Relaxed structures from a DFT study of these cases:
- Ga in place of one Al atom in the top plane of the Al/Co-terminated CoAl(110) surface
- Ga in place of one Al atom 2.1 Å below the Al/Co-terminated CoAl(110) surface
- Ga in place of one Al atom 4.1 Å below the Al/Co-terminated CoAl(110) surface

They can include metastable forms, forms that only their symmetry keeps from distorting, and reference structures, such as a clean host or a free molecule. Many lattices were held, and may come from another functional. Learned potentials proposed many of the starting structures, and made any amorphous part.

A slab (35 Al, 36 Co and 1 Ga atoms), relaxed in rev-vdW-DF2 with the first 24 atoms held:
72
Lattice="8.509 0 0 -2.8363 8.0223 0 0 0 23.5" pbc="T T F"
Al 0 0 5.5
Co 6.145 0.669 5.5
Al 3.782 1.337 5.5
Co 1.418 2.006 5.5
Al -0.945 2.674 5.5
Co 5.2 3.343 5.5
Al 2.836 4.011 5.5
Co 0.473 4.68 5.5
Al -1.891 5.348 5.5
Co 4.255 6.017 5.5
Al 1.891 6.685 5.5
Co -0.473 7.354 5.5
Co 4.255 0 7.506
Al 1.891 0.669 7.506
Co -0.473 1.337 7.506
Al 5.673 2.006 7.506
Co 3.309 2.674 7.506
Al 0.945 3.343 7.506
Co -1.418 4.011 7.506
Al 4.727 4.68 7.506
Co 2.364 5.348 7.506
Al 0 6.017 7.506
Co -2.364 6.685 7.506
Al 3.782 7.354 7.506
Al 0 -0.001 9.506
Co 6.145 0.668 9.511
Al 3.782 1.337 9.505
Co 1.418 2.006 9.511
Al -0.945 2.674 9.505
Co 5.2 3.343 9.511
Al 2.836 4.012 9.506
Co 0.472 4.68 9.511
Al -1.891 5.349 9.506
Co 4.254 6.017 9.513
Al 1.891 6.685 9.506
Co -0.473 7.354 9.511
Al 1.89 0.668 11.524
Co -0.471 1.337 11.506
Al 5.672 2.006 11.524
Co 3.308 2.674 11.506
Al 0.946 3.344 11.524
Co -1.417 4.012 11.505
Al 4.728 4.677 11.527
Co 2.364 5.349 11.511
Al 0 6.017 11.525
Co 6.145 6.685 11.511
Al 3.781 7.357 11.527
Co 1.417 8.021 11.505
Al 8.505 0.003 13.53
Co 6.143 0.673 13.506
Al 3.778 1.335 13.518
Co 1.418 2.006 13.507
Al -0.942 2.676 13.518
Co 5.202 3.338 13.506
Al 2.839 4.009 13.53
Co 0.475 4.681 13.508
Al 6.618 5.344 13.53
Co 4.254 6.017 13.505
Al 1.89 6.69 13.53
Co -0.475 7.352 13.508
Co 4.253 0.016 15.445
Co 8.022 1.35 15.443
Co 3.323 2.661 15.443
Co 7.092 3.995 15.445
Co 2.366 5.351 15.444
Co 6.142 6.683 15.444
Al 1.879 0.67 15.643
Al 0.956 3.342 15.643
Al 4.727 4.682 15.641
Al 0 6.017 15.646
Al 3.781 7.353 15.641
Ga 5.672 2.006 15.744

A slab (35 Al, 36 Co and 1 Ga atoms), relaxed in rev-vdW-DF2 with the first 24 atoms held:
72
Lattice="8.509 0 0 -2.8363 8.0223 0 0 0 23.5" pbc="T T F"
Al 0 0 5.5
Co 6.145 0.669 5.5
Al 3.782 1.337 5.5
Co 1.418 2.006 5.5
Al -0.945 2.674 5.5
Co 5.2 3.343 5.5
Al 2.836 4.011 5.5
Co 0.473 4.68 5.5
Al -1.891 5.348 5.5
Co 4.255 6.017 5.5
Al 1.891 6.685 5.5
Co -0.473 7.354 5.5
Co 4.255 0 7.506
Al 1.891 0.669 7.506
Co -0.473 1.337 7.506
Al 5.673 2.006 7.506
Co 3.309 2.674 7.506
Al 0.945 3.343 7.506
Co -1.418 4.011 7.506
Al 4.727 4.68 7.506
Co 2.364 5.348 7.506
Al 0 6.017 7.506
Co -2.364 6.685 7.506
Al 3.782 7.354 7.506
Al 0 0 9.507
Co 6.145 0.668 9.512
Al 3.782 1.338 9.507
Co 1.418 2.005 9.511
Al 7.563 2.673 9.506
Co 5.2 3.342 9.511
Al 2.836 4.011 9.506
Co 0.472 4.68 9.511
Al -1.89 5.349 9.505
Co 4.255 6.017 9.511
Al 1.891 6.684 9.507
Co -0.472 7.354 9.512
Co 4.255 0 11.507
Al 1.89 0.668 11.526
Co 8.035 1.336 11.51
Al 5.673 2.005 11.526
Co 3.309 2.673 11.508
Al 0.937 3.34 11.518
Co -1.418 4.011 11.508
Al 4.735 4.682 11.518
Co 2.364 5.349 11.508
Al 0 6.017 11.526
Co -2.362 6.686 11.51
Al 3.783 7.354 11.526
Al 0 0 13.53
Co 6.147 0.669 13.509
Al 3.785 1.325 13.528
Co 1.418 2.006 13.508
Al 7.562 2.675 13.531
Co 5.198 3.342 13.508
Ga 2.836 4.011 13.519
Co 0.474 4.68 13.508
Al -1.889 5.346 13.531
Co 4.254 6.015 13.508
Al 1.887 6.697 13.528
Co -0.475 7.353 13.509
Co 8.033 1.335 15.448
Co 3.308 2.676 15.436
Co -1.418 4.011 15.449
Co 2.364 5.345 15.436
Co -2.361 6.687 15.448
Co 4.254 -0.001 15.451
Al 1.89 0.671 15.651
Al 5.671 2.007 15.652
Al 0.935 3.338 15.673
Al 4.738 4.683 15.673
Al 0.001 6.014 15.653
Al 3.782 7.35 15.652

A slab (35 Al, 36 Co and 1 Ga atoms), relaxed in rev-vdW-DF2 with the first 24 atoms held:
72
Lattice="8.509 0 0 -2.8363 8.0223 0 0 0 23.5" pbc="T T F"
Al 0 0 5.5
Co 6.145 0.669 5.5
Al 3.782 1.337 5.5
Co 1.418 2.006 5.5
Al -0.945 2.674 5.5
Co 5.2 3.343 5.5
Al 2.836 4.011 5.5
Co 0.473 4.68 5.5
Al -1.891 5.348 5.5
Co 4.255 6.017 5.5
Al 1.891 6.685 5.5
Co -0.473 7.354 5.5
Co 4.255 0 7.506
Al 1.891 0.669 7.506
Co -0.473 1.337 7.506
Al 5.673 2.006 7.506
Co 3.309 2.674 7.506
Al 0.945 3.343 7.506
Co -1.418 4.011 7.506
Al 4.727 4.68 7.506
Co 2.364 5.348 7.506
Al 0 6.017 7.506
Co -2.364 6.685 7.506
Al 3.782 7.354 7.506
Al 0 0 9.507
Co 6.146 0.669 9.512
Al 3.782 1.337 9.507
Co 1.418 2.006 9.511
Al -0.945 2.674 9.507
Co 5.199 3.342 9.513
Al 2.836 4.011 9.507
Co 0.473 4.68 9.512
Al 6.612 5.346 9.499
Co 4.255 6.017 9.512
Al 1.898 6.688 9.499
Co -0.473 7.354 9.512
Co 4.255 0 11.509
Al 1.888 0.679 11.526
Co 8.035 1.337 11.51
Al 5.673 2.006 11.527
Co 3.311 2.675 11.51
Al 0.95 3.333 11.526
Co -1.418 4.011 11.509
Al 4.726 4.68 11.527
Co 2.364 5.349 11.509
Ga 0 6.017 11.526
Co -2.363 6.685 11.509
Al 3.784 7.353 11.527
Al 0 0 13.531
Co 6.147 0.67 13.509
Al 3.782 1.336 13.531
Co 1.418 2.005 13.511
Al -0.946 2.675 13.531
Co 5.198 3.341 13.509
Al 2.836 4.012 13.531
Co 0.473 4.68 13.507
Al 6.609 5.345 13.539
Co 4.254 6.017 13.51
Al 1.899 6.688 13.539
Co -0.473 7.353 13.507
Co 4.254 0.001 15.45
Co 8.035 1.337 15.447
Co 3.308 2.673 15.447
Co 7.09 4.009 15.45
Co 2.363 5.347 15.45
Co 6.144 6.686 15.45
Al 1.89 0.667 15.65
Al 0.944 3.343 15.65
Al 5.672 2.005 15.651
Al 4.725 4.679 15.654
Al -0.001 6.016 15.651
Al 3.781 7.353 15.653
